Relaxed surfaces of AlCr2 (I4/mmm)

Miller indices refer to the conventional cell with roughly a = 3.0 Å, c = 8.6 Å. A slab's termination, or an adsorbate's site, needn't be the most stable one. Unless it was free, the lattice is the bulk crystal's, which may come from another functional.

A (001) slab (2 Al and 4 Cr atoms, net moment 0.1 μB), relaxed in r2SCAN with the first 3 atoms held:
6
Lattice="3.0095 0 0 0 3.0095 0 0 0 21.5824" pbc="T T F"
Cr 0 0 5.819
Cr 1.505 1.505 7.17
Al 0 0 8.768
Cr 1.505 1.505 10.32
Cr 0 0 11.694
Al 1.505 1.505 13.092

A (001) slab (2 Al and 4 Cr atoms, net moment 0.1 μB), relaxed in r2SCAN with the first 3 atoms held:
6
Lattice="3.0095 0 0 0 3.0095 0 0 0 21.5824" pbc="T T F"
Al 1.505 1.505 6.027
Cr 0 0 7.436
Cr 1.505 1.505 8.768
Al 0 0 10.328
Cr 1.505 1.505 11.929
Cr 0 0 13.282

A (001) slab with Cl added as an adsorbate (8 Al, 1 Cl and 16 Cr atoms, net moment 0.4 μB), relaxed in r2SCAN with the first 12 atoms held:
25
Lattice="6.019 0 0 0 6.019 0 0 0 21.5824" pbc="T T F"
Al 1.505 1.505 6.027
Al 4.514 1.505 6.027
Al 1.505 4.514 6.027
Al 4.514 4.514 6.027
Cr 0 0 7.436
Cr 3.01 0 7.436
Cr 0 3.01 7.436
Cr 3.01 3.01 7.436
Cr 1.505 1.505 8.768
Cr 4.514 1.505 8.768
Cr 1.505 4.514 8.768
Cr 4.514 4.514 8.768
Al 0 0.013 10.335
Al 3.01 0.018 10.326
Al 0 2.997 10.335
Al 3.01 2.992 10.326
Cr 1.505 4.514 11.889
Cr 4.514 4.514 11.889
Cr 1.483 1.505 11.965
Cr 4.536 1.505 11.965
Cr 3.01 3.013 13.284
Cr 3.01 6.016 13.284
Cr 0 3.096 13.36
Cr 0 5.932 13.36
Cl 0 4.514 15.319

A (001) slab with OH added as an adsorbate (8 Al, 16 Cr, 1 H and 1 O atoms, net moment 0.8 μB), relaxed in r2SCAN with the first 12 atoms held:
26
Lattice="6.019 0 0 0 6.019 0 0 0 21.5824" pbc="T T F"
Cr 0 0 5.819
Cr 3.01 0 5.819
Cr 0 3.01 5.819
Cr 3.01 3.01 5.819
Cr 1.505 1.505 7.17
Cr 4.514 1.505 7.17
Cr 1.505 4.514 7.17
Cr 4.514 4.514 7.17
Al 0 0 8.768
Al 3.01 0 8.768
Al 0 3.01 8.768
Al 3.01 3.01 8.768
Cr 1.504 1.521 10.332
Cr 4.516 1.516 10.333
Cr 1.504 4.498 10.332
Cr 4.516 4.503 10.333
Cr 3.024 0 11.61
Cr 6.014 0 11.615
Cr 3.047 3.01 11.766
Cr 5.979 3.01 11.781
Al 1.512 1.463 13.091
Al 1.512 4.557 13.091
Al 4.495 1.361 13.273
Al 4.495 4.658 13.273
O 4.489 0 14.683
H 5.236 0 15.294

A (001) slab (8 Al and 16 Cr atoms, net moment 0.5 μB), relaxed in r2SCAN with the first 12 atoms held:
24
Lattice="6.019 0 0 0 6.019 0 0 0 21.5824" pbc="T T F"
Al 1.505 1.505 6.027
Al 4.514 1.505 6.027
Al 1.505 4.514 6.027
Al 4.514 4.514 6.027
Cr 0 0 7.436
Cr 3.01 0 7.436
Cr 0 3.01 7.436
Cr 3.01 3.01 7.436
Cr 1.505 1.505 8.768
Cr 4.514 1.505 8.768
Cr 1.505 4.514 8.768
Cr 4.514 4.514 8.768
Al 0 0 10.329
Al 3.009 0.001 10.331
Al 0 3.009 10.329
Al 3.009 3.009 10.331
Cr 1.505 1.505 11.932
Cr 4.515 1.505 11.931
Cr 1.505 4.514 11.93
Cr 4.514 4.514 11.93
Cr 0 3.013 13.29
Cr 3.01 3.011 13.291
Cr 0 6.016 13.29
Cr 3.01 6.018 13.291
